Relaxed structures from a DFT study of interstitial H near the interface of Si3N4 on the polar faces of GaN

They can include metastable forms and reference structures, such as a clean host or a free molecule. Learned potentials proposed many of the starting structures, and made any amorphous part.

A periodic cell (Ga75H22N146Si50, net moment 1 μB), relaxed in r2SCAN:
293
Lattice="11.4786 0 0 -0.4415 11.4701 0 -0.2932 -0.2245 23.9293" pbc="T T T"
H 7.404 10.354 0.055
N 0.022 6.636 0.541
N 9.172 4.416 0.695
N 6.965 1.979 0.825
N 3.806 2.721 0.826
N 0.751 3.565 0.842
N 6.111 4.988 0.761
N 2.143 8.878 0.838
N 10.501 9.663 0.832
N 4.277 11.098 0.779
N 1.654 0.467 0.898
N 10.084 1.257 0.881
N 3.042 5.788 0.868
N 8.284 7.366 0.929
N 5.245 8.088 0.897
N 7.418 10.411 1.061
Ga 8.725 2.475 1.322
Ga 10.111 7.847 1.349
Ga 5.678 3.185 1.417
Ga 10.93 4.877 1.424
Ga 4.74 6.269 1.415
Ga 1.764 7.033 1.37
Ga 0.791 10.139 1.435
Ga 6.532 0.281 1.459
Ga 3.426 0.934 1.495
Ga 0.276 1.751 1.493
Ga 2.556 4.1 1.466
Ga 7.835 5.565 1.459
Ga 3.906 9.344 1.499
Ga 9.211 11.017 1.47
Ga 6.983 8.626 1.565
N 10.098 7.851 3.319
N 6.516 0.201 3.42
N 3.45 0.951 3.413
N 0.378 1.751 3.435
N 8.748 2.532 3.366
N 5.625 3.269 3.379
N 2.555 4.015 3.412
N 10.953 4.832 3.351
N 7.858 5.562 3.384
N 4.8 6.324 3.386
N 1.677 7.102 3.356
N 3.893 9.372 3.416
N 0.803 10.152 3.371
N 9.198 10.913 3.433
N 6.982 8.617 3.473
Ga 10.064 1.25 4.019
Ga 6.985 2.006 3.994
Ga 3.881 2.752 4.043
Ga 0.797 3.532 4.039
Ga 9.188 4.283 4.013
Ga 6.089 5.038 4.025
Ga 3.013 5.817 3.987
Ga -0.068 6.602 4.022
Ga 8.336 7.344 4.021
Ga 2.111 8.869 4.031
Ga 10.516 9.64 4.023
Ga 1.674 0.461 4.061
Ga 5.216 8.086 4.063
Ga 7.428 10.424 4.053
Ga 4.336 11.16 4.07
N 1.684 0.456 6.005
N 10.085 1.233 5.99
N 6.985 1.989 5.962
N 3.887 2.746 5.989
N 0.802 3.522 5.985
N 9.206 4.29 5.962
N 6.104 5.038 5.967
N 3.013 5.809 5.951
N -0.075 6.586 5.969
N 8.334 7.352 5.964
N 5.215 8.099 5.997
N 2.12 8.881 5.975
N 10.532 9.645 5.972
N 7.433 10.416 5.997
N 4.328 11.165 6.009
Ga 6.544 0.213 6.623
Ga 3.442 0.971 6.648
Ga 0.367 1.74 6.647
Ga 8.749 2.501 6.597
Ga 5.66 3.251 6.606
Ga 2.569 4.032 6.617
Ga 10.97 4.798 6.611
Ga 7.872 5.562 6.574
Ga 4.774 6.304 6.604
Ga 1.703 7.088 6.597
Ga 10.094 7.876 6.617
Ga 6.992 8.624 6.592
Ga 3.886 9.374 6.619
Ga 9.207 10.916 6.62
Ga 0.804 10.148 6.654
N 7.872 5.57 8.508
N 4.783 6.291 8.549
N 1.713 7.089 8.536
N 6.992 8.625 8.531
N 6.538 0.195 8.578
N 3.443 0.97 8.595
N 0.387 1.73 8.615
N 8.751 2.501 8.55
N 5.658 3.242 8.553
N 2.575 4.021 8.571
N 10.989 4.793 8.558
N 10.105 7.903 8.563
N 3.889 9.359 8.555
N 0.816 10.149 8.615
N 9.211 10.909 8.581
Ga 9.199 4.305 9.131
Ga -0.056 6.603 9.146
Ga 8.33 7.354 9.13
Ga 5.231 8.083 9.145
Ga 10.08 1.229 9.199
Ga 6.986 1.981 9.192
Ga 3.894 2.754 9.23
Ga 6.124 5.021 9.162
Ga 3.011 5.803 9.202
Ga 2.135 8.855 9.227
Ga 7.44 10.397 9.191
Ga 4.312 11.14 9.19
Ga 1.704 0.446 9.299
Ga 0.83 3.517 9.253
Ga 10.54 9.68 9.293
N 8.347 7.375 11.042
N 10.063 1.242 11.136
N 9.198 4.343 11.052
N 6.144 4.983 11.109
N 3.009 5.801 11.144
N -0.057 6.634 11.062
N 5.249 8.046 11.077
N 4.274 11.09 11.122
N 6.99 1.958 11.156
N 3.897 2.755 11.18
N 0.83 3.527 11.248
N 2.153 8.823 11.175
N 7.431 10.392 11.155
N 1.72 0.429 11.28
N 10.557 9.742 11.32
Ga 6.479 0.151 11.712
Ga 8.771 2.565 11.684
Ga 10.96 4.866 11.652
Ga 7.871 5.622 11.72
Ga 4.8 6.252 11.702
Ga 10.095 7.897 11.731
Ga 7.002 8.587 11.702
Ga 5.671 3.217 11.776
Ga 1.679 7.045 11.813
Ga 3.935 9.278 11.755
Ga 3.494 0.964 11.874
Ga 0.347 1.711 11.855
Ga 2.608 4.053 11.925
Ga 9.127 10.998 11.867
Ga 0.938 10.095 11.997
H 0.187 1.527 13.391
N 6.109 -0.021 13.541
H 3.796 1.128 13.452
N 8.933 2.95 13.531
N 10.796 5.191 13.583
N 8.087 5.771 13.636
N 5.032 6.097 13.592
N 10.007 7.812 13.626
N 6.998 8.281 13.59
N 1.413 7.106 13.736
N 4.081 8.662 13.737
N 2.973 4.277 13.791
N 9.028 -0.021 13.909
N 5.598 3.129 13.858
N 1.623 9.79 13.913
H -0.007 4.529 13.996
H 6.572 3.373 14.073
Si 9.151 4.562 14.077
Si 8.411 7.414 14.144
H 4.275 9.601 14.12
Si 5.514 7.601 14.189
Si 4.58 4.644 14.345
Si -0.21 6.827 14.257
H 0.479 2.67 14.418
H 9.338 10.953 14.447
Si 2.409 8.307 14.466
Si 5.607 1.318 14.56
Si 6.968 11.158 14.608
Si 8.842 1.702 14.677
N 0.582 3.392 15.137
Si 0.95 10.577 15.193
N 7.27 1.359 15.264
Si 2.201 3.907 15.258
N 1.571 0.787 15.434
N 10.715 10.613 15.568
N 9.213 4.3 15.743
N 10.135 1.819 15.83
N 3.395 2.739 15.834
N 8.476 7.847 15.849
N 4.67 0.449 15.89
N 5.706 7.637 15.899
N 6.601 10.163 15.922
N -0.375 6.78 16.003
Si 10.639 3.441 16.149
N 4.739 4.832 16.073
Si -0.063 0.78 16.158
Si 3.043 1.173 16.25
N 2.822 8.018 16.157
H 9.065 5.093 16.352
N 1.98 5.252 16.39
Si 7.047 8.576 16.437
N 1.308 10.007 16.839
Si 9.812 7.564 16.883
Si 4.391 7.919 16.895
Si 5.277 10.856 16.907
Si 4.571 3.34 16.962
H 6.438 2.034 17.053
Si 0.524 5.752 17.136
Si 3.478 5.392 17.189
Si -0.351 10.167 17.201
N 4.251 9.57 17.515
N -0.376 4.223 17.574
Si 2.518 9.155 17.578
N 5.718 2.354 17.706
H 6.815 6.024 17.821
N -0.105 0.295 17.862
N 2.592 1.357 17.891
N 10.316 8.911 17.895
N 9.399 6.419 18.079
N 4.084 6.694 18.098
N 7.079 8.754 18.147
N 6.836 0.11 18.165
N 3.538 4.002 18.183
H 2.047 0.616 18.306
H 8.712 2.185 18.427
N 0.608 6.744 18.578
N 9.638 2.215 18.842
Si 7.923 5.975 18.787
Si 2.709 2.733 18.904
Si 7.361 10.353 18.864
Si 10.06 3.9 18.978
Si 5.901 1.268 19.148
Si 10.366 0.703 19.182
N 8.36 4.414 19.332
N 2.097 8.854 19.315
Si 10.569 6.506 19.364
N 8.983 10.695 19.399
Si 10.106 9.307 19.597
Si 6.508 8.117 19.717
Si 4.286 6.271 19.824
N 1.359 3.066 19.935
Si 1.606 7.27 19.927
N 4.977 -0.088 19.954
N 3.844 2.27 20.086
N 10.931 4.958 20.05
N 5.43 4.897 20.171
N 7.5 6.847 20.234
N 2.571 5.87 20.266
N 9.893 7.783 20.292
N 4.898 7.92 20.271
N 6.658 9.744 20.317
N 6.396 2.463 20.365
Si 7.139 4.007 20.448
N 2.132 0.325 20.473
Si 1.136 4.664 20.603
N -0.051 9.916 20.57
Si 1.699 10.069 20.554
Si 4.899 3.361 20.741
Si 3.768 0.719 20.785
N 10.965 1.044 20.832
Si 4.778 9.723 20.8
Si 1.112 1.629 20.952
H -0.419 10.755 21.03
N 0.693 7.358 21.546
Si 8.697 7.354 21.46
H 0.132 8.209 21.505
Si 9.496 1.572 21.708
N 3.114 9.879 21.664
Si 7.257 10.056 21.931
N 8.408 0.201 22.19
N 7.352 4.308 22.182
N 0.782 4.803 22.319
N 8.179 8.693 22.334
N 4.495 3.627 22.399
N 9.553 6.018 22.35
N 5.513 10.118 22.407
N 4.04 0.923 22.471
N 1.616 2.228 22.519
N 10.122 3.049 22.516
H 7.646 0.731 22.634
H 5.46 6.117 22.562
Si -0.16 6.218 22.644
Si 8.96 4.397 22.852
Si 5.768 4.723 22.937
Si 3.409 2.401 23.029
Si 0.346 3.317 23.042
Si 4.046 10.815 22.952
H 1.901 8.645 23.745
H 10.092 9.47 23.743
H 1.362 0.348 23.812
H 7.938 7.312 23.846
H 4.998 7.924 23.807

A periodic cell (Ga75H22N146Si50, charge -1), relaxed in r2SCAN:
293
Lattice="11.4786 0 0 -0.4415 11.4701 0 -0.2932 -0.2245 23.9293" pbc="T T T"
H 7.332 10.324 0.036
N 0.065 6.637 0.57
N 7.015 1.974 0.839
N 3.869 2.738 0.808
N 9.248 4.434 0.773
N 6.179 4.975 0.755
N 2.174 8.884 0.84
N 10.521 9.648 0.777
N 4.306 11.111 0.77
N 1.686 0.471 0.896
N 10.116 1.259 0.902
N 0.816 3.583 0.877
N 3.089 5.793 0.878
N 5.279 8.091 0.892
N 8.322 7.356 0.959
N 7.445 10.404 1.035
Ga 8.771 2.468 1.353
Ga 5.729 3.187 1.417
Ga 4.798 6.259 1.393
Ga 1.81 7.045 1.375
Ga 10.168 7.913 1.352
Ga 0.747 10.122 1.385
Ga 9.299 10.965 1.399
Ga 6.572 0.277 1.462
Ga 3.451 0.946 1.478
Ga 0.313 1.751 1.488
Ga 2.617 4.103 1.476
Ga 11.002 4.898 1.47
Ga 7.878 5.56 1.505
Ga 3.926 9.351 1.488
Ga 7.016 8.626 1.569
N 10.121 7.837 3.347
N 6.543 0.2 3.421
N 3.481 0.958 3.402
N 0.408 1.753 3.438
N 8.777 2.536 3.387
N 5.659 3.267 3.385
N 2.594 4.015 3.422
N 10.995 4.831 3.389
N 7.888 5.558 3.42
N 4.837 6.322 3.38
N 1.709 7.102 3.364
N 3.924 9.373 3.41
N 0.838 10.156 3.368
N 9.215 10.914 3.418
N 7.011 8.615 3.476
Ga 1.702 0.454 4.046
Ga 10.092 1.237 4.002
Ga 7.014 2.003 3.996
Ga 3.915 2.749 4.043
Ga 0.835 3.526 4.045
Ga 9.225 4.282 4.029
Ga 6.115 5.035 4.033
Ga 3.047 5.821 3.982
Ga -0.038 6.609 4.037
Ga 8.368 7.346 4.034
Ga 2.134 8.879 4.019
Ga 10.542 9.644 3.991
Ga 7.463 10.426 4.045
Ga 5.243 8.086 4.056
Ga 4.36 11.161 4.059
N 1.704 0.457 6.001
N 10.105 1.23 5.988
N 7.003 1.987 5.967
N 3.908 2.744 5.991
N 0.825 3.521 5.994
N 9.227 4.289 5.979
N 6.121 5.035 5.977
N 3.033 5.809 5.952
N -0.054 6.587 5.986
N 8.349 7.351 5.979
N 5.232 8.098 5.994
N 2.139 8.88 5.972
N 10.549 9.645 5.963
N 7.449 10.415 5.997
N 4.346 11.165 6.003
Ga 6.561 0.209 6.617
Ga 3.459 0.969 6.641
Ga 0.385 1.736 6.639
Ga 8.77 2.495 6.595
Ga 5.678 3.248 6.606
Ga 2.59 4.031 6.616
Ga 10.991 4.797 6.615
Ga 7.89 5.562 6.578
Ga 4.792 6.305 6.603
Ga 1.723 7.089 6.595
Ga 10.112 7.881 6.613
Ga 7.008 8.626 6.59
Ga 3.901 9.374 6.61
Ga 0.818 10.147 6.639
Ga 9.226 10.913 6.611
N 7.879 5.568 8.514
N 1.719 7.088 8.536
N 6.999 8.625 8.532
N 3.895 9.358 8.55
N 6.546 0.193 8.576
N 3.452 0.969 8.59
N 0.394 1.73 8.612
N 8.759 2.497 8.552
N 5.667 3.239 8.555
N 2.583 4.02 8.572
N 10.997 4.792 8.564
N 4.79 6.29 8.55
N 10.11 7.903 8.564
N 0.822 10.147 8.607
N 9.218 10.906 8.578
Ga 9.205 4.302 9.13
Ga -0.052 6.603 9.145
Ga 8.336 7.353 9.13
Ga 5.237 8.084 9.139
Ga 10.089 1.225 9.195
Ga 6.993 1.978 9.19
Ga 3.901 2.751 9.226
Ga 6.13 5.018 9.16
Ga 3.015 5.804 9.199
Ga 2.139 8.855 9.219
Ga 7.447 10.396 9.189
Ga 4.32 11.139 9.184
Ga 1.711 0.444 9.287
Ga 0.837 3.515 9.251
Ga 10.546 9.678 9.289
N 8.341 7.371 11.043
N 10.062 1.238 11.134
N 9.193 4.339 11.051
N 6.139 4.98 11.107
N 3 5.804 11.14
N -0.069 6.632 11.063
N 5.246 8.047 11.069
N 4.273 11.089 11.116
N 6.988 1.956 11.155
N 3.895 2.754 11.175
N 0.825 3.526 11.247
N 2.147 8.819 11.167
N 7.428 10.39 11.156
N 1.717 0.427 11.262
N 10.552 9.737 11.319
Ga 6.475 0.15 11.714
Ga 8.77 2.56 11.681
Ga 10.952 4.864 11.654
Ga 7.866 5.616 11.719
Ga 4.795 6.253 11.689
Ga 10.084 7.896 11.739
Ga 6.996 8.585 11.701
Ga 3.928 9.277 11.743
Ga 0.349 1.706 11.848
Ga 5.667 3.214 11.774
Ga 1.663 7.044 11.814
Ga 3.487 0.96 11.87
Ga 2.604 4.053 11.916
Ga 9.124 10.995 11.867
Ga 0.932 10.098 11.985
H 3.746 1.117 13.441
H 0.199 1.508 13.383
N 6.105 -0.007 13.544
N 8.931 2.941 13.528
N 10.772 5.191 13.585
N 8.064 5.755 13.639
N 5.022 6.104 13.575
N 9.969 7.81 13.634
N 6.978 8.277 13.588
N 1.367 7.116 13.735
N 4.058 8.666 13.717
N 2.961 4.294 13.775
N 9.02 -0.026 13.906
N 5.59 3.132 13.859
N 1.604 9.802 13.885
H -0.024 4.534 13.995
H 6.563 3.385 14.071
Si 9.136 4.552 14.083
H 4.245 9.603 14.109
Si 8.378 7.399 14.154
Si 5.488 7.608 14.181
Si 4.565 4.658 14.332
Si -0.252 6.827 14.273
H 0.481 2.658 14.405
Si 2.377 8.317 14.445
H 9.335 10.947 14.444
Si 5.618 1.328 14.575
Si 6.962 11.152 14.611
Si 8.845 1.694 14.675
N 0.577 3.392 15.113
Si 2.189 3.923 15.244
Si 0.926 10.566 15.177
N 7.277 1.356 15.272
N 1.562 0.77 15.445
N 10.686 10.607 15.531
N 9.203 4.273 15.748
N 10.144 1.812 15.824
N 3.381 2.747 15.803
N 4.659 0.46 15.878
N 5.662 7.642 15.89
N 8.419 7.796 15.865
N 6.587 10.154 15.922
N -0.452 6.754 16.018
Si 10.649 3.437 16.139
N 4.715 4.86 16.052
N 2.785 8.036 16.117
Si -0.069 0.757 16.159
Si 3.033 1.188 16.246
H 9.015 5.041 16.381
N 1.955 5.281 16.358
Si 7.006 8.558 16.447
N 1.246 9.953 16.806
Si 4.554 3.367 16.933
Si 9.711 7.478 16.941
Si 4.338 7.937 16.869
Si 5.253 10.858 16.901
H 6.446 2.077 17.05
Si 0.507 5.771 17.129
Si 3.448 5.419 17.172
Si -0.412 10.109 17.157
N 4.203 9.586 17.484
N -0.353 4.226 17.559
Si 2.478 9.158 17.569
N 5.694 2.373 17.673
N -0.113 0.234 17.842
N 2.58 1.373 17.89
N 10.226 8.885 17.882
H 6.749 5.833 18.016
H 8.908 2.177 18.109
N 3.502 4.017 18.128
N 3.981 6.752 18.072
N 6.785 0.104 18.158
N 9.277 6.337 18.162
N 7.044 8.741 18.155
H 2.012 0.643 18.292
N 0.531 6.8 18.55
N 9.701 2.193 18.746
Si 7.334 10.356 18.849
Si 2.767 2.746 18.913
Si 10.124 3.893 18.973
Si 7.829 5.769 19.01
Si 5.81 1.283 19.128
Si 10.385 0.693 19.158
N 2.05 8.899 19.312
Si 10.523 6.48 19.363
N 8.963 10.709 19.398
N 8.47 4.273 19.509
Si 10.085 9.319 19.584
Si 6.484 8.105 19.728
Si 4.173 6.327 19.813
N 4.932 -0.135 19.933
Si 1.509 7.336 19.924
N 4.028 2.281 19.983
N 1.463 3.109 19.979
N 10.991 4.955 20.05
N 5.214 5.072 20.128
N 2.463 5.95 20.241
N 4.85 7.979 20.243
N 6.442 2.405 20.325
N 7.47 6.857 20.349
N 9.894 7.793 20.294
N 6.68 9.737 20.321
N 2.146 0.384 20.488
N -0.071 9.972 20.542
Si 5.074 3.505 20.629
Si 1.184 4.716 20.618
Si 1.691 10.122 20.563
Si 3.801 0.773 20.766
N 10.949 1.152 20.794
Si 7.883 3.161 20.754
Si 4.734 9.722 20.786
Si 1.127 1.686 20.969
H -0.464 10.764 21.056
Si 8.725 7.332 21.448
N 0.668 7.431 21.582
H 0.108 8.281 21.588
Si 9.504 1.729 21.676
N 3.092 9.882 21.692
Si 7.222 10.216 21.884
N 8.413 0.31 22.155
N 7.498 4.081 22.264
N 0.819 4.854 22.339
N 8.254 8.821 22.299
N 4.075 0.946 22.449
N 4.643 3.61 22.352
N 9.567 6.063 22.399
N 5.516 10.156 22.385
N 1.676 2.274 22.529
H 5.775 6.084 22.549
N 10.219 3.086 22.593
H 7.702 0.809 22.709
Si -0.123 6.263 22.685
Si 5.925 4.658 22.908
Si 4.038 10.837 22.943
Si 3.51 2.449 23.003
Si 9.044 4.407 22.95
H 8.968 9.066 23.001
Si 0.429 3.361 23.08
H 1.925 8.643 23.746
H 1.384 0.353 23.811
H 5.03 7.924 23.802
H 7.955 7.178 23.876

A periodic cell (Ga75H22N146Si50, charge -1), relaxed in r2SCAN:
293
Lattice="11.4786 0 0 -0.4415 11.4701 0 -0.2932 -0.2245 23.9293" pbc="T T T"
H 7.221 10.38 0.071
N -0.001 6.605 0.548
N 9.144 4.394 0.728
N 9.968 1.284 0.812
N 3.782 2.703 0.83
N 0.733 3.532 0.833
N 6.084 4.971 0.777
N 2.097 8.863 0.843
N 10.434 9.64 0.798
N 4.248 11.087 0.786
N 1.602 0.445 0.916
N 6.916 1.978 0.865
N 3.01 5.77 0.882
N 8.253 7.342 0.948
N 5.201 8.075 0.909
N 7.357 10.4 1.07
Ga 10.109 7.893 1.349
Ga 0.689 10.167 1.343
Ga 8.623 2.521 1.424
Ga 5.611 3.172 1.44
Ga 10.927 4.859 1.423
Ga 4.704 6.255 1.423
Ga 1.735 7.032 1.374
Ga 9.202 10.906 1.446
Ga 6.471 0.275 1.49
Ga 3.302 0.89 1.468
Ga 0.325 1.68 1.46
Ga 2.529 4.073 1.463
Ga 7.805 5.553 1.486
Ga 3.842 9.338 1.501
Ga 6.94 8.607 1.57
N 10.058 7.821 3.344
N 6.48 0.194 3.444
N 3.429 0.946 3.423
N 0.304 1.743 3.419
N 8.716 2.522 3.396
N 5.592 3.262 3.401
N 2.523 3.996 3.415
N 10.928 4.817 3.353
N 7.827 5.544 3.407
N 4.772 6.311 3.396
N 1.651 7.083 3.365
N 3.863 9.36 3.423
N 0.771 10.119 3.384
N 9.156 10.927 3.417
N 6.955 8.605 3.479
Ga 1.636 0.432 4.002
Ga 10.033 1.233 4.047
Ga 6.939 1.995 4.016
Ga 3.845 2.729 4.048
Ga 0.763 3.51 4.03
Ga 9.171 4.283 4.028
Ga 6.056 5.027 4.039
Ga 2.981 5.8 3.985
Ga -0.095 6.592 4.025
Ga 8.31 7.332 4.031
Ga 2.069 8.863 4.025
Ga 10.493 9.628 3.989
Ga 5.182 8.079 4.065
Ga 7.398 10.417 4.051
Ga 4.29 11.151 4.073
N 1.655 0.451 5.985
N 10.057 1.223 6.008
N 6.962 1.982 5.978
N 3.864 2.737 5.999
N 0.779 3.51 5.984
N 9.186 4.281 5.974
N 6.082 5.028 5.981
N 2.992 5.797 5.955
N -0.095 6.574 5.978
N 8.308 7.341 5.977
N 5.193 8.09 6.002
N 2.099 8.868 5.982
N 10.499 9.637 5.964
N 7.41 10.407 5.999
N 4.304 11.154 6.019
Ga 6.518 0.2 6.624
Ga 3.41 0.958 6.638
Ga 0.352 1.726 6.641
Ga 8.727 2.493 6.608
Ga 5.632 3.243 6.614
Ga 2.546 4.021 6.616
Ga 10.954 4.788 6.614
Ga 7.85 5.555 6.582
Ga 4.751 6.296 6.607
Ga 1.683 7.079 6.596
Ga 10.074 7.87 6.611
Ga 6.969 8.616 6.593
Ga 3.861 9.364 6.62
Ga 0.778 10.143 6.631
Ga 9.185 10.9 6.623
N 7.859 5.564 8.516
N 1.701 7.081 8.539
N 6.979 8.619 8.535
N 6.524 0.188 8.581
N 3.426 0.962 8.594
N 0.374 1.724 8.615
N 8.737 2.496 8.559
N 5.643 3.236 8.561
N 2.56 4.015 8.573
N 10.977 4.786 8.563
N 4.77 6.285 8.554
N 10.092 7.897 8.563
N 3.876 9.352 8.559
N 0.801 10.143 8.606
N 9.197 10.902 8.585
Ga 9.187 4.302 9.135
Ga -0.068 6.598 9.146
Ga 8.32 7.35 9.131
Ga 5.218 8.079 9.146
Ga 10.069 1.223 9.199
Ga 6.971 1.974 9.193
Ga 3.877 2.745 9.229
Ga 6.111 5.015 9.166
Ga 2.998 5.797 9.204
Ga 2.12 8.85 9.222
Ga 7.427 10.392 9.193
Ga 4.297 11.134 9.189
Ga 1.689 0.437 9.296
Ga 0.818 3.51 9.254
Ga 10.53 9.673 9.29
N 8.345 7.371 11.044
N 10.057 1.241 11.136
N 9.194 4.345 11.053
N 6.14 4.98 11.113
N 3.007 5.798 11.146
N -0.059 6.631 11.064
N 5.249 8.045 11.077
N 4.27 11.087 11.123
N 6.984 1.954 11.155
N 3.89 2.75 11.179
N 2.15 8.819 11.172
N 7.427 10.389 11.156
N 1.711 0.423 11.279
N 0.827 3.525 11.25
N 10.554 9.738 11.321
Ga 6.474 0.148 11.713
Ga 8.765 2.566 11.68
Ga 10.958 4.864 11.655
Ga 7.868 5.62 11.727
Ga 4.798 6.253 11.701
Ga 10.094 7.893 11.734
Ga 7.003 8.585 11.703
Ga 5.664 3.211 11.771
Ga 1.677 7.043 11.816
Ga 3.932 9.275 11.755
Ga 3.485 0.958 11.878
Ga 0.343 1.709 11.856
Ga 2.607 4.051 11.927
Ga 9.125 10.996 11.866
Ga 0.938 10.09 12.001
H 3.772 1.117 13.447
H 0.182 1.54 13.391
N 6.123 -0.014 13.545
N 8.924 2.962 13.523
N 10.805 5.19 13.586
N 8.095 5.776 13.642
N 5.048 6.105 13.586
N 10.019 7.809 13.629
N 7.014 8.288 13.591
N 1.425 7.101 13.74
N 4.098 8.66 13.736
N 2.989 4.286 13.79
N 9.043 -0.02 13.898
N 5.613 3.128 13.851
N 1.652 9.782 13.905
H 6.591 3.375 14.049
H 0.003 4.53 13.999
Si 9.16 4.566 14.082
H 4.285 9.6 14.119
Si 8.424 7.418 14.153
Si 5.533 7.607 14.191
Si 4.6 4.65 14.335
Si -0.198 6.826 14.265
H 0.508 2.689 14.424
H 9.36 10.957 14.433
Si 2.427 8.301 14.471
Si 5.64 1.325 14.571
Si 6.989 11.159 14.605
Si 8.859 1.709 14.664
N 0.61 3.406 15.147
Si 0.982 10.573 15.186
N 7.295 1.362 15.261
Si 2.228 3.919 15.266
N 1.605 0.787 15.399
N 10.747 10.607 15.523
N 9.232 4.305 15.748
N 10.164 1.834 15.784
N 3.431 2.752 15.828
N 4.701 0.467 15.892
N 5.728 7.649 15.899
N 8.492 7.847 15.858
N 6.633 10.174 15.927
N -0.356 6.784 16.01
Si -0.044 0.78 16.106
N 4.776 4.847 16.055
Si 3.066 1.184 16.23
Si 10.659 3.447 16.157
N 2.844 8.019 16.16
H 9.085 5.103 16.353
N 2.014 5.259 16.404
Si 7.069 8.587 16.447
N 1.324 10.012 16.838
Si 4.626 3.353 16.942
Si 9.835 7.586 16.897
Si 4.412 7.936 16.895
Si 5.311 10.872 16.917
H 6.516 2.063 17.063
Si 0.553 5.765 17.146
Si 3.523 5.403 17.185
Si -0.348 10.186 17.185
N 4.274 9.588 17.495
N -0.352 4.234 17.579
Si 2.538 9.17 17.589
N 5.781 2.384 17.696
N -0.121 0.326 17.784
N 2.606 1.374 17.864
H 6.833 6.059 17.869
N 10.32 8.933 17.89
N 9.425 6.439 18.097
N 4.134 6.699 18.097
N 6.854 0.122 18.175
N 3.609 4.015 18.173
N 7.096 8.773 18.158
H 2.073 0.636 18.298
N 0.641 6.771 18.58
H 8.651 2.226 18.66
Si 7.957 6.007 18.815
N 9.643 2.257 18.865
Si 2.797 2.735 18.88
Si 7.414 10.382 18.879
Si 10.087 3.919 18.989
Si 10.396 0.747 19.146
Si 5.896 1.295 19.158
N 2.202 8.854 19.315
N 8.394 4.458 19.377
Si 10.612 6.527 19.376
N 9.024 10.731 19.387
Si 10.202 9.357 19.636
Si 6.532 8.151 19.718
Si 4.31 6.278 19.823
N 1.497 3.108 19.937
Si 1.636 7.306 19.939
N 5.052 -0.132 19.976
N 4.016 2.211 19.976
N 10.98 4.969 20.047
N 5.466 4.896 20.184
N 2.603 5.893 20.273
N 7.508 6.877 20.276
N 9.914 7.798 20.302
N 4.931 7.928 20.278
N 6.735 9.747 20.348
N 2.251 0.341 20.436
N 6.485 2.464 20.388
Si 7.158 4.039 20.463
N 0.02 9.882 20.53
Si 1.679 10.09 20.548
N 11.177 0.993 20.643
Si 1.191 4.681 20.609
Si 3.854 0.695 20.784
Si 4.956 3.345 20.752
Si 4.752 9.697 20.817
H -0.108 -0.009 20.911
Si 1.234 1.643 20.895
Si 8.75 7.306 21.43
H 0.199 8.23 21.534
N 0.71 7.34 21.564
N 3.121 9.864 21.68
Si 7.211 10.143 21.955
N 7.356 4.292 22.209
N 8.333 0.251 22.319
N 0.755 4.771 22.315
N 8.249 8.757 22.338
H 7.519 0.872 22.381
N 4.492 3.611 22.389
N 9.551 5.979 22.352
N 5.508 10.097 22.419
N 4.112 0.932 22.464
N 1.671 2.252 22.478
N 10.099 2.896 22.611
H 5.472 6.099 22.574
Si -0.149 6.204 22.658
H 10.93 0.27 22.815
Si 8.96 4.317 22.883
Si 9.752 1.114 22.956
Si 3.399 2.374 23.036
Si 0.36 3.269 23.027
Si 5.761 4.7 22.955
Si 4.016 10.801 22.965
H 8.962 8.99 23.05
H 1.861 8.63 23.75
H 4.944 7.906 23.819
H 7.89 7.177 23.864
